Relaxed structures: Y3Co2In4

In Y3Co2In4, every In atom was replaced by Zn or Sn. Each began in the structure of Y3Co2In4, and the atoms and the lattice relaxed within its symmetry.

Y3Co2In4 (P-6), relaxed in PBEsol:
{"group": "P-6", "cell": {"a": 7.717, "c": 3.628}, "sites": [["Co", "1a", 0, 0, 0], ["Co", "1d", "1/3", "2/3", 0.5], ["In", "1f", "2/3", "1/3", 0.5], ["In", "3k", 0.2512, 0.0009, 0.5], ["Y", "3j", 0.0387, 0.6184, 0]]}

Y3Co2In4 (P-6), relaxed in r2SCAN+rVV10:
{"group": "P-6", "cell": {"a": 7.776, "c": 3.633}, "sites": [["Co", "1a", 0, 0, 0], ["Co", "1d", "1/3", "2/3", 0.5], ["In", "1f", "2/3", "1/3", 0.5], ["In", "3k", 0.251, 0.0012, 0.5], ["Y", "3j", 0.0378, 0.6188, 0]]}

Y3Co2In4 (P-6), relaxed in HSE06:
{"group": "P-6", "cell": {"a": 7.837, "c": 3.618}, "sites": [["Co", "1a", 0, 0, 0], ["Co", "1d", "1/3", "2/3", 0.5], ["In", "1f", "2/3", "1/3", 0.5], ["In", "3k", 0.2507, 0.0037, 0.5], ["Y", "3j", 0.0396, 0.6204, 0]]}

Y3Co2Zn4 (P-6), relaxed in PBEsol:
{"group": "P-6", "cell": {"a": 6.923, "c": 3.824}, "sites": [["Co", "1a", 0, 0, 0], ["Co", "1d", "1/3", "2/3", 0.5], ["Y", "3j", 0.0216, 0.609, 0], ["Zn", "1f", "2/3", "1/3", 0.5], ["Zn", "3k", 0.0035, 0.2392, 0.5]]}

Y3Co2Zn4 (P-6), relaxed in r2SCAN+rVV10:
{"group": "P-6", "cell": {"a": 6.947, "c": 3.86}, "sites": [["Co", "1a", 0, 0, 0], ["Co", "1d", "1/3", "2/3", 0.5], ["Y", "3j", 0.0202, 0.6076, 0], ["Zn", "1f", "2/3", "1/3", 0.5], ["Zn", "3k", 0.0051, 0.2373, 0.5]]}

Y3Co2Zn4 (P-6), relaxed in HSE06:
{"group": "P-6", "cell": {"a": 7.054, "c": 3.862}, "sites": [["Co", "1a", 0, 0, 0], ["Co", "1d", "1/3", "2/3", 0.5], ["Y", "3j", 0.0256, 0.6158, 0], ["Zn", "1f", "2/3", "1/3", 0.5], ["Zn", "3k", 0.0037, 0.2375, 0.5]]}

Y3Co2Sn4 (P-6), relaxed in PBEsol:
{"group": "P-6", "cell": {"a": 7.309, "c": 4.065}, "sites": [["Co", "1a", 0, 0, 0], ["Co", "1d", "1/3", "2/3", 0.5], ["Sn", "1f", "2/3", "1/3", 0.5], ["Sn", "3k", 0.0252, 0.2576, 0.5], ["Y", "3j", 0.0222, 0.6054, 0]]}

Y3Co2Sn4 (P-6), relaxed in r2SCAN+rVV10:
{"group": "P-6", "cell": {"a": 7.339, "c": 4.103}, "sites": [["Co", "1a", 0, 0, 0], ["Co", "1d", "1/3", "2/3", 0.5], ["Sn", "1f", "2/3", "1/3", 0.5], ["Sn", "3k", 0.0256, 0.2578, 0.5], ["Y", "3j", 0.022, 0.6056, 0]]}

Y3Co2Sn4 (P-6), relaxed in HSE06:
{"group": "P-6", "cell": {"a": 7.348, "c": 4.098}, "sites": [["Co", "1a", 0, 0, 0], ["Co", "1d", "1/3", "2/3", 0.5], ["Sn", "1f", "2/3", "1/3", 0.5], ["Sn", "3k", 0.0244, 0.2573, 0.5], ["Y", "3j", 0.0237, 0.6059, 0]]}
